Relaxed surfaces of V3SeC (Cmcm)

Miller indices refer to the conventional cell with roughly a = 3.2 Å, b = 10.1 Å, c = 7.6 Å. A slab's termination, or an adsorbate's site, needn't be the most stable one. Unless it was free, the lattice is the bulk crystal's, which may come from another functional.

A (010) slab (8 C, 8 Se and 24 V atoms, net moment 2.8 μB), relaxed in r2SCAN with the first 14 atoms held:
40
Lattice="6.2799 0 0 0 7.5814 0 0 0 25.1386" pbc="T T F"
V 0 5.698 10.573
V 3.14 5.698 10.573
V 1.57 0.452 11.258
V 4.71 0.452 11.258
V 1.57 3.35 11.342
V 4.71 3.35 11.342
Se 1.57 5.674 12.569
Se 4.71 5.674 12.569
Se 0 1.884 12.806
Se 3.14 1.884 12.806
V 0 7.141 14.033
V 3.14 7.141 14.033
V 0 4.242 14.117
V 3.14 4.242 14.117
Se 0 5.678 7.331
Se 1.564 1.92 7.542
Se 4.716 1.92 7.542
V 1.515 7.181 8.792
V 4.765 7.181 8.792
V 1.511 4.253 8.878
V 4.769 4.253 8.878
V 0 1.915 9.41
V 3.14 1.918 9.404
C 0 0.018 10.019
C 3.14 0.007 9.983
C 0 3.752 10.107
C 3.14 3.78 10.053
V 1.561 1.906 14.859
V 4.719 1.906 14.859
C 1.581 7.537 15.296
C 4.699 7.537 15.296
C 1.559 3.819 15.377
C 4.721 3.819 15.377
V 1.676 5.709 15.977
V 4.604 5.709 15.977
V 0 0.438 16.462
V 3.14 0.627 16.455
V 3.14 3.317 16.498
V 0 3.424 16.565
Se 0 5.745 17.835

A (010) slab (4 C, 4 Se and 12 V atoms, net moment 1.7 μB), relaxed in r2SCAN:
20
Lattice="3.14 0 0 0 7.5814 0 0 0 25.3753" pbc="T T F"
Se 0 5.457 7.253
V 1.57 6.75 8.815
V 1.57 4.414 8.974
V 0 1.97 9.693
C 0 7.56 9.873
C 0 3.868 10.235
V 0 5.772 10.765
V 1.57 0.467 11.112
V 1.57 3.48 11.532
Se 0 1.876 12.669
Se 1.57 5.666 12.706
V 0 7.271 13.843
V 0 4.258 14.263
V 1.57 1.981 14.611
C 1.57 0.078 15.14
C 1.57 3.769 15.502
V 1.57 5.76 15.682
V 0 0.623 16.401
V 0 2.959 16.561
Se 1.57 1.666 18.122

A (130) slab (10 C, 10 Se and 30 V atoms, net moment 0.5 μB), relaxed in r2SCAN:
50
Lattice="7.0824 0 0 0 7.5814 0 0 0 24.9551" pbc="T T F"
Se 2.058 5.695 6.978
V 6.946 7.104 7.735
C 4.964 0.024 7.768
Se 0.922 1.885 7.766
C 5.02 3.767 7.764
V 6.979 4.25 7.752
V 4.487 5.672 7.77
V 3.047 0.444 8.167
V 3.083 3.249 8.2
V 5.38 1.886 8.268
V 2.473 5.695 9.531
Se 7.055 5.69 9.713
V 4.933 4.25 9.89
V 4.902 7.196 9.885
C 2.913 3.827 10.108
C 2.897 7.564 10.121
V 0.913 0.439 10.384
V 3.335 1.889 10.443
V 0.955 3.316 10.449
Se 5.898 1.918 10.652
Se 4.946 5.723 11.993
V 2.83 4.254 12.125
V 0.386 5.686 12.141
V 2.783 7.15 12.105
C 0.781 0.027 12.439
C 0.855 3.817 12.516
V 5.889 0.464 12.83
V 1.25 1.896 12.814
V 5.935 3.359 12.85
Se 3.772 1.932 12.962
Se 2.82 5.708 14.303
V 5.383 5.679 14.512
V 0.68 7.106 14.506
V 0.723 4.23 14.571
C 5.806 0.036 14.847
C 5.821 3.773 14.834
V 3.786 0.46 15.065
V 3.816 3.405 15.07
Se 1.663 1.899 15.242
V 6.245 1.905 15.424
V 3.338 5.677 16.687
V 5.672 4.234 16.788
V 5.635 7.04 16.756
V 1.74 0.46 17.203
V 4.231 1.882 17.185
V 1.772 3.314 17.22
C 3.754 3.815 17.187
Se 0.714 5.676 17.189
C 3.698 7.558 17.192
Se 6.661 1.904 17.978

A (010) slab (8 C, 8 Se and 24 V atoms, net moment 0.1 μB), relaxed in r2SCAN:
40
Lattice="6.2799 0 0 0 7.5814 0 0 0 25.3753" pbc="T T F"
Se 6.245 5.683 7.285
Se 4.77 1.892 7.6
V 4.789 4.213 8.854
V 1.467 4.38 8.89
V 1.465 6.99 8.889
V 4.79 7.156 8.852
V 3.064 1.892 9.421
V 0.105 1.894 9.517
C 3.133 0.004 9.966
C 3.133 3.774 9.97
C 6.273 0.012 10.116
C 6.275 3.772 10.118
V 3.153 5.682 10.464
V 0.012 5.682 10.653
V 1.61 0.445 11.295
V 4.662 0.456 11.32
V 1.612 3.339 11.299
V 4.663 3.331 11.323
Se 1.617 5.681 12.558
Se 4.681 5.682 12.588
Se 0.029 1.891 12.787
Se 3.093 1.891 12.818
V 0.048 4.247 14.055
V 3.1 4.235 14.08
V 0.047 7.122 14.052
V 3.098 7.13 14.076
V 4.698 1.891 14.722
V 1.557 1.891 14.911
C 4.717 3.802 15.259
C 4.715 7.562 15.258
C 1.577 3.795 15.409
C 1.577 7.565 15.405
V 4.605 5.685 15.858
V 1.646 5.682 15.954
V 6.201 0.422 16.521
V 3.243 0.589 16.485
V 3.245 3.2 16.486
V 6.2 3.365 16.524
Se 6.219 5.683 17.775
Se 4.745 1.893 18.09

A (010) slab (8 C, 8 Se and 24 V atoms), relaxed in RPBE with the first 21 atoms held:
40
Lattice="6.2922 0 0 0 7.6243 0 0 0 25.1762" pbc="T T F"
Se 0 5.718 6.056
V 0 0.382 7.406
V 3.146 0.648 7.425
V 3.146 3.164 7.425
V 0 3.431 7.406
V 1.65 5.718 7.982
V 4.642 5.718 7.982
C 1.584 3.83 8.556
C 4.708 3.83 8.556
C 1.584 7.606 8.556
C 4.708 7.606 8.556
V 1.552 1.906 9.036
V 4.74 1.906 9.036
V 0 4.254 9.824
V 3.146 4.254 9.824
V 0 7.182 9.824
V 3.146 7.182 9.824
Se 0 1.906 11.089
Se 3.146 1.906 11.089
Se 1.573 5.718 11.338
Se 4.719 5.718 11.338
V 1.602 0.439 12.599
V 4.69 0.439 12.599
V 1.602 3.374 12.599
V 4.69 3.374 12.599
V 0 5.718 13.346
V 3.146 5.718 13.471
C 0 0.031 13.814
C 0 3.782 13.814
C 3.146 0.015 13.925
C 3.146 3.797 13.925
V 0 1.906 14.481
V 3.146 1.906 14.517
V 1.501 4.266 15.058
V 4.792 4.266 15.058
V 1.5 7.171 15.058
V 4.792 7.171 15.058
Se 1.557 1.906 16.392
Se 4.735 1.906 16.392
Se 0 5.718 16.608

A (010) slab with H added as an adsorbate (8 C, 1 H, 8 Se and 24 V atoms), relaxed in RPBE with the first 21 atoms held:
41
Lattice="6.2922 0 0 0 7.6243 0 0 0 25.1762" pbc="T T F"
Se 0 5.718 6.077
Se 1.568 1.906 6.286
Se 4.724 1.906 6.286
V 1.515 4.27 7.623
V 4.778 4.27 7.623
V 1.514 7.167 7.623
V 4.778 7.167 7.623
V 0 1.906 8.175
V 3.146 1.906 8.182
C 0 0.033 8.838
C 3.146 0.01 8.781
C 0 3.78 8.838
C 3.146 3.802 8.781
V 0 5.718 9.291
V 3.146 5.718 9.291
V 1.573 0.442 10.074
V 4.719 0.442 10.074
V 1.573 3.37 10.074
V 4.719 3.37 10.074
Se 1.573 5.718 11.338
Se 4.719 5.718 11.338
Se 0 1.901 11.571
Se 3.146 1.9 11.587
V 3.146 4.246 12.85
V 0 4.29 12.862
V 0 7.17 12.852
V 3.146 7.171 12.867
V 1.557 1.894 13.668
V 4.735 1.894 13.668
C 1.553 3.852 14.104
C 4.739 3.852 14.104
C 1.565 7.566 14.125
C 4.728 7.566 14.125
V 1.715 5.709 14.827
V 4.577 5.709 14.827
V 3.146 0.551 15.233
V 3.146 3.268 15.196
V 0 0.334 15.289
V 0 3.398 15.273
H 3.146 5.1 15.889
Se 0 5.697 16.681

A (010) slab with H added as an adsorbate (8 C, 1 H, 8 Se and 24 V atoms), relaxed in RPBE with the first 21 atoms held:
41
Lattice="6.2922 0 0 0 7.6243 0 0 0 25.1762" pbc="T T F"
Se 0 5.718 6.077
Se 1.568 1.906 6.286
Se 4.724 1.906 6.286
V 1.515 4.27 7.623
V 4.778 4.27 7.623
V 1.514 7.167 7.623
V 4.778 7.167 7.623
V 0 1.906 8.175
V 3.146 1.906 8.182
C 0 0.033 8.838
C 3.146 0.01 8.781
C 0 3.78 8.838
C 3.146 3.802 8.781
V 0 5.718 9.291
V 3.146 5.718 9.291
V 1.573 0.442 10.074
V 4.719 0.442 10.074
V 1.573 3.37 10.074
V 4.719 3.37 10.074
Se 1.573 5.718 11.338
Se 4.719 5.718 11.338
Se 0 1.906 11.551
Se 3.146 1.906 11.567
V 0 4.287 12.857
V 3.146 4.259 12.906
V 0 7.149 12.857
V 3.146 7.178 12.906
V 1.564 1.907 13.61
V 4.727 1.906 13.61
C 1.524 3.827 14.137
C 4.767 3.827 14.136
C 1.524 7.61 14.137
C 4.767 7.61 14.136
V 1.616 5.719 14.739
V 4.676 5.719 14.739
V 3.146 0.572 15.194
V 3.146 3.242 15.194
V -0.001 0.504 15.339
V -0.001 3.311 15.339
H 0.003 1.907 16.504
Se 0 5.718 16.66

A (010) slab (8 C, 8 Se and 24 V atoms), relaxed in RPBE with the first 21 atoms held:
40
Lattice="6.2922 0 0 0 7.6243 0 0 0 25.1762" pbc="T T F"
Se 0 5.718 6.077
Se 1.568 1.906 6.286
Se 4.724 1.906 6.286
V 1.515 4.27 7.623
V 4.778 4.27 7.623
V 1.514 7.167 7.623
V 4.778 7.167 7.623
V 0 1.906 8.175
V 3.146 1.906 8.182
C 0 0.033 8.838
C 3.146 0.01 8.781
C 0 3.78 8.838
C 3.146 3.802 8.781
V 0 5.718 9.291
V 3.146 5.718 9.291
V 1.573 0.442 10.074
V 4.719 0.442 10.074
V 1.573 3.37 10.074
V 4.719 3.37 10.074
Se 1.573 5.718 11.338
Se 4.719 5.718 11.338
Se 0 1.906 11.555
Se 3.146 1.906 11.578
V 3.146 4.248 12.865
V 0 4.282 12.867
V 0 7.155 12.867
V 3.146 7.188 12.866
V 1.546 1.906 13.635
V 4.746 1.906 13.635
C 1.582 3.828 14.128
C 4.71 3.828 14.128
C 1.582 7.609 14.128
C 4.71 7.609 14.128
V 1.645 5.718 14.699
V 4.647 5.718 14.699
V 0 0.384 15.277
V 3.146 0.658 15.255
V 3.146 3.155 15.254
V 0 3.428 15.277
Se 0 5.718 16.626
